Relaxed structures from a DFT study of Zn on Ga's site at the I1 stacking fault on (0001) in GaN (P63mc)

They can include metastable forms and reference structures, such as a clean host or a free molecule. Learned potentials proposed many of the starting structures, and made any amorphous part.

A guest at one site (Ga107N108Zn, charge -1), relaxed in r2SCAN:
216
Lattice="9.551 -5.5143 0 0 11.0286 0 -1.5918 0.9191 23.3344" pbc="T T T"
N 7.957 -2.757 1.953
N 0 0 1.952
N 3.183 -0.01 1.964
N 6.367 0 1.952
N 1.583 2.761 1.964
N 4.783 2.761 1.964
N 7.96 2.757 1.953
N -0.002 5.515 1.953
N 3.183 5.514 1.952
N 6.368 5.515 1.953
N 1.591 8.269 1.953
N 4.775 8.269 1.953
Ga 6.367 -3.677 2.584
Ga 4.775 -0.92 2.586
Ga 7.958 -0.919 2.583
Ga -0.001 1.839 2.586
Ga 3.183 1.838 2.572
Ga 6.368 1.839 2.586
Ga 1.59 4.595 2.586
Ga 4.776 4.595 2.586
Ga 7.96 4.595 2.583
Ga 0 7.352 2.584
Ga 3.183 7.351 2.583
Ga 1.592 10.108 2.586
N 6.367 -3.677 4.543
N 4.777 -0.92 4.546
N 7.959 -0.92 4.543
N -0.002 1.837 4.546
N 3.183 1.838 4.54
N 6.369 1.837 4.546
N 1.592 4.597 4.546
N 4.775 4.597 4.546
N 7.958 4.595 4.543
N 0 7.352 4.543
N 3.183 7.353 4.543
N 1.59 10.108 4.546
Ga 4.775 -2.758 5.178
Ga 7.959 -2.757 5.178
Ga 3.183 0.001 5.174
Ga 6.368 -0.001 5.178
Ga 1.593 2.756 5.174
Ga 4.774 2.756 5.174
Ga 7.959 2.757 5.178
Ga 0 5.514 5.178
Ga 3.183 5.515 5.178
Ga 6.367 5.514 5.178
Ga 1.591 8.271 5.178
Ga -0.001 11.028 5.178
N 4.775 -2.758 7.134
N 7.959 -2.757 7.134
N -0.001 0 7.134
N 3.183 0 7.132
N 6.367 0 7.134
N 1.591 2.757 7.132
N 4.775 2.757 7.132
N 7.959 2.757 7.134
N -0.001 5.514 7.134
N 3.183 5.514 7.134
N 6.368 5.514 7.134
N 1.592 8.271 7.134
Ga 6.367 -3.676 7.772
Ga 1.592 -0.919 7.77
Ga 4.775 -0.919 7.77
Ga 7.959 -0.919 7.772
Ga 0 1.838 7.771
Ga 3.183 1.838 7.769
Ga 6.367 1.838 7.77
Ga 1.591 4.595 7.771
Ga 4.775 4.594 7.77
Ga 7.959 4.595 7.772
Ga 0 7.352 7.772
Ga 3.183 7.352 7.772
N 6.367 -3.676 9.725
N 1.592 -0.919 9.724
N 4.775 -0.919 9.724
N 7.959 -0.919 9.725
N 0 1.838 9.724
N 3.184 1.838 9.723
N 6.367 1.838 9.724
N 1.592 4.595 9.724
N 4.775 4.595 9.724
N 7.959 4.595 9.725
N 0 7.352 9.725
N 3.183 7.352 9.725
Ga 4.775 -2.757 10.364
Ga 7.959 -2.757 10.365
Ga 0 0 10.364
Ga 3.183 0 10.364
Ga 6.367 0 10.364
Ga 1.592 2.757 10.364
Ga 4.775 2.757 10.364
Ga 7.959 2.757 10.364
Ga 0 5.514 10.365
Ga 3.183 5.514 10.364
Ga 6.367 5.514 10.364
Ga 1.592 8.271 10.364
N 4.775 -2.757 12.316
N 7.959 -2.757 12.315
N 0 0 12.315
N 3.183 0 12.315
N 6.367 0 12.315
N 1.592 2.757 12.314
N 4.775 2.757 12.315
N 7.959 2.757 12.316
N 0 5.514 12.315
N 3.184 5.514 12.315
N 6.367 5.514 12.315
N 1.592 8.272 12.315
Ga 7.959 -4.596 12.964
Ga 3.183 -1.838 12.964
Ga 6.367 -1.838 12.964
Ga 1.592 0.919 12.965
Ga 4.776 0.919 12.963
Ga 7.959 0.919 12.964
Ga 0 3.676 12.965
Ga 3.183 3.676 12.965
Ga 6.367 3.676 12.964
Ga 1.592 6.433 12.964
Ga 4.775 6.433 12.964
Ga 0 9.19 12.964
N 6.366 -1.838 14.91
N 1.591 0.919 14.909
N 4.776 0.918 14.908
N 7.958 0.919 14.91
N 0 3.676 14.91
N 3.183 3.676 14.909
N 6.368 3.676 14.91
N 1.591 6.434 14.908
N 4.776 6.433 14.91
N 7.958 6.432 14.908
N 0 9.189 14.91
N 3.183 9.189 14.91
Ga 4.775 -2.757 15.56
Ga 7.959 -2.758 15.559
Ga -0.001 0 15.559
Ga 3.184 0 15.559
Ga 6.367 0 15.561
Ga 1.592 2.757 15.567
Ga 4.775 2.756 15.559
Ga 7.959 2.757 15.56
Ga 0 5.514 15.559
Ga 3.183 5.514 15.559
Ga 6.367 5.514 15.561
Ga 1.591 8.271 15.561
N 4.775 -2.757 17.505
N 7.955 -2.76 17.499
N 3.188 -0.002 17.499
N 6.369 -0.001 17.507
N 1.592 2.757 17.505
N 4.779 2.754 17.499
N 7.959 2.757 17.505
N 0 5.518 17.499
N 3.183 5.518 17.499
N 6.365 5.513 17.507
N 1.592 8.273 17.507
N -0.004 11.027 17.499
Ga 7.96 -4.595 18.153
Ga 3.184 -1.836 18.155
Ga 6.369 -1.841 18.155
Ga 1.591 0.918 18.168
Ga 4.774 0.92 18.153
Ga 7.962 0.918 18.155
Ga -0.001 3.676 18.168
Ga 3.184 3.676 18.168
Ga 6.365 3.674 18.156
Ga 1.591 6.431 18.153
Ga 4.772 6.432 18.155
Ga -0.001 9.193 18.155
N 7.959 -4.595 20.102
N 6.355 -1.837 20.103
N 1.591 0.852 20.079
N 4.775 0.919 20.102
N 7.952 0.928 20.103
N -0.058 3.709 20.079
N 3.241 3.709 20.079
N 6.379 3.677 20.103
N 1.591 6.433 20.102
N 4.782 6.442 20.103
N -0.005 9.179 20.103
N 3.188 9.179 20.103
Ga 4.775 -2.757 20.741
Ga 7.97 -2.747 20.733
Ga 0.014 0.004 20.733
Ga 3.169 0.004 20.733
Ga 6.365 0.001 20.736
Zn 1.592 2.757 20.748
Ga 4.764 2.767 20.733
Ga 7.959 2.757 20.741
Ga -0.004 5.499 20.733
Ga 3.187 5.499 20.733
Ga 6.369 5.515 20.736
Ga 1.592 8.269 20.736
N 4.775 -2.757 22.699
N 7.957 -2.756 22.696
N 3.183 -0.003 22.696
N 6.366 0 22.695
N 4.777 2.758 22.696
N 7.959 2.757 22.699
N -0.002 5.515 22.696
N 3.185 5.515 22.696
N 6.368 5.514 22.695
N 1.592 8.27 22.695
N 0 11.026 22.696
N 1.592 2.757 22.772
Ga 3.183 -1.836 23.326
Ga 6.37 -1.839 23.326
Ga -1.588 0.921 23.324
Ga 1.591 0.932 23.327
Ga 4.771 0.921 23.324
Ga 0.011 3.669 23.327
Ga 3.172 3.669 23.327
Ga 6.364 3.675 23.326
Ga -1.59 6.431 23.326
Ga 1.591 6.429 23.324
Ga 4.773 6.431 23.326
Ga 0 9.193 23.326

A guest at one site (Ga107N108Zn, charge -1), relaxed in r2SCAN:
216
Lattice="9.551 -5.5143 0 0 11.0286 0 -1.5918 0.9191 23.3344" pbc="T T T"
Zn 0 0 0.006
Ga 6.367 0 -0.001
Ga 3.183 5.514 -0.001
N 4.776 -2.758 1.953
N 7.959 -2.755 1.954
N 0 0 2.03
N 3.185 -0.001 1.954
N 6.367 0 1.956
N 1.592 2.759 1.954
N 4.774 2.757 1.953
N 7.957 2.756 1.954
N 0 5.515 1.953
N 3.183 5.514 1.956
N 6.365 5.513 1.954
N 1.593 8.27 1.953
Ga 6.371 -3.679 2.581
Ga 1.58 -0.912 2.585
Ga 4.773 -0.919 2.584
Ga 7.96 -0.922 2.584
Ga 0 1.824 2.585
Ga 3.179 1.836 2.581
Ga 6.369 1.84 2.584
Ga 1.591 4.593 2.584
Ga 4.778 4.596 2.584
Ga 7.97 4.602 2.585
Ga 0 7.357 2.581
Ga 3.181 7.354 2.584
N 6.367 -3.677 4.544
N 4.777 -0.92 4.545
N 7.959 -0.918 4.545
N 3.183 1.838 4.544
N 6.366 1.837 4.545
N 1.592 4.597 4.545
N 4.774 4.594 4.545
N 0 7.353 4.544
N 3.185 7.351 4.545
N 1.599 -0.924 4.556
N 0 1.847 4.557
N 7.951 4.59 4.557
Ga 4.776 -2.758 5.175
Ga 7.959 -2.756 5.178
Ga 0 0 5.164
Ga 3.184 -0.001 5.178
Ga 6.367 0 5.176
Ga 1.591 2.758 5.178
Ga 4.774 2.756 5.176
Ga 7.958 2.757 5.178
Ga 0 5.515 5.175
Ga 3.183 5.514 5.176
Ga 6.367 5.513 5.178
Ga 1.593 8.271 5.178
N 4.775 -2.757 7.135
N 7.957 -2.756 7.138
N 0 0 7.132
N 3.185 0.001 7.138
N 6.367 0 7.135
N 1.593 2.758 7.138
N 4.776 2.757 7.135
N 7.959 2.755 7.138
N 0 5.514 7.135
N 3.183 5.514 7.135
N 6.365 5.515 7.138
N 1.592 8.269 7.138
Ga 6.366 -3.676 7.77
Ga 1.591 -0.919 7.766
Ga 4.775 -0.919 7.77
Ga 7.959 -0.919 7.77
Ga 0 1.837 7.766
Ga 3.184 1.838 7.77
Ga 6.367 1.838 7.77
Ga 1.592 4.595 7.77
Ga 4.775 4.595 7.77
Ga 7.96 4.596 7.766
Ga 0 7.351 7.77
Ga 3.184 7.352 7.77
N 6.367 -3.676 9.727
N 1.592 -0.919 9.724
N 4.776 -0.92 9.726
N 7.959 -0.919 9.726
N 0 1.838 9.724
N 3.184 1.838 9.727
N 6.367 1.838 9.726
N 1.592 4.596 9.726
N 4.775 4.595 9.726
N 7.959 4.595 9.724
N 0 7.352 9.727
N 3.184 7.352 9.726
Ga 4.775 -2.757 10.362
Ga 7.959 -2.757 10.361
Ga 0 0 10.36
Ga 3.183 -0.001 10.361
Ga 6.367 0 10.362
Ga 1.591 2.757 10.361
Ga 4.775 2.757 10.362
Ga 7.959 2.757 10.361
Ga 0 5.514 10.362
Ga 3.183 5.514 10.362
Ga 6.367 5.514 10.361
Ga 1.592 8.272 10.361
N 4.775 -2.757 12.317
N 7.959 -2.757 12.316
N 0 0 12.315
N 3.183 0 12.316
N 6.367 0 12.317
N 1.591 2.757 12.316
N 4.775 2.757 12.317
N 7.959 2.757 12.316
N 0 5.514 12.317
N 3.183 5.514 12.317
N 6.367 5.514 12.316
N 1.592 8.271 12.316
Ga 7.959 -4.596 12.96
Ga 3.183 -1.838 12.961
Ga 6.367 -1.838 12.961
Ga 1.591 0.919 12.96
Ga 4.775 0.919 12.961
Ga 7.959 0.919 12.961
Ga 0 3.676 12.961
Ga 3.183 3.676 12.961
Ga 6.367 3.676 12.961
Ga 1.592 6.433 12.961
Ga 4.775 6.433 12.961
Ga 0 9.19 12.96
N 7.959 -4.596 14.909
N 3.183 -1.838 14.909
N 6.367 -1.838 14.91
N 1.592 0.919 14.91
N 4.775 0.919 14.91
N 7.959 0.918 14.909
N 0 3.676 14.91
N 3.184 3.676 14.909
N 6.367 3.676 14.91
N 1.592 6.433 14.91
N 4.775 6.433 14.91
N 0 9.19 14.91
Ga 4.775 -2.757 15.555
Ga 7.959 -2.758 15.557
Ga -0.001 0 15.556
Ga 3.183 -0.001 15.556
Ga 6.367 0 15.556
Ga 1.592 2.757 15.555
Ga 4.775 2.757 15.556
Ga 7.959 2.757 15.555
Ga 0 5.514 15.556
Ga 3.183 5.514 15.556
Ga 6.368 5.514 15.557
Ga 1.592 8.271 15.556
N 4.774 -2.757 17.5
N 7.959 -2.758 17.501
N 0 0 17.501
N 3.184 -0.001 17.502
N 6.367 0.001 17.502
N 1.593 2.757 17.5
N 4.774 2.757 17.502
N 7.959 2.756 17.5
N 0 5.515 17.502
N 3.183 5.513 17.502
N 6.367 5.514 17.501
N 1.593 8.271 17.502
Ga 7.959 -4.596 18.159
Ga 3.184 -1.838 18.153
Ga 6.367 -1.839 18.151
Ga 1.591 0.919 18.151
Ga 4.775 0.919 18.152
Ga 7.959 0.919 18.153
Ga 0 3.676 18.151
Ga 3.183 3.676 18.153
Ga 6.368 3.676 18.151
Ga 1.592 6.433 18.152
Ga 4.775 6.433 18.151
Ga -0.001 9.19 18.151
N 7.959 -4.596 20.097
N 3.182 -1.837 20.099
N 6.363 -1.837 20.091
N 1.595 0.922 20.091
N 4.775 0.919 20.097
N 7.959 0.917 20.099
N 0.004 3.677 20.091
N 3.185 3.677 20.099
N 6.368 3.671 20.091
N 1.592 6.433 20.097
N 4.772 6.436 20.091
N -0.001 9.186 20.091
Ga 4.777 -2.758 20.745
Ga 3.181 0.002 20.748
Ga 6.366 -0.003 20.748
Ga 1.59 2.756 20.745
Ga 4.778 2.758 20.748
Ga 7.959 2.759 20.745
Ga 0.001 5.511 20.748
Ga 3.186 5.516 20.748
Ga 1.589 8.272 20.748
Ga 7.959 -2.756 20.76
Ga 0.001 -0.001 20.76
Ga 6.366 5.513 20.76
N 4.776 -2.758 22.694
N 7.959 -2.691 22.671
N 0.057 -0.034 22.671
N 3.195 -0.002 22.695
N 6.362 0.011 22.695
N 4.768 2.747 22.695
N 1.591 2.757 22.694
N 7.959 2.757 22.693
N 0.004 5.525 22.695
N 3.172 5.513 22.695
N 6.309 5.481 22.671
N 1.599 8.262 22.695
Ga 3.185 -1.84 23.328
Ga 6.381 -1.843 23.325
Ga 1.581 0.909 23.325
Ga -0.015 3.672 23.325
Ga 3.181 3.675 23.328
Ga 6.364 3.69 23.325
Ga -1.592 6.435 23.328
Ga 4.786 6.423 23.325
Ga 0.003 9.205 23.325
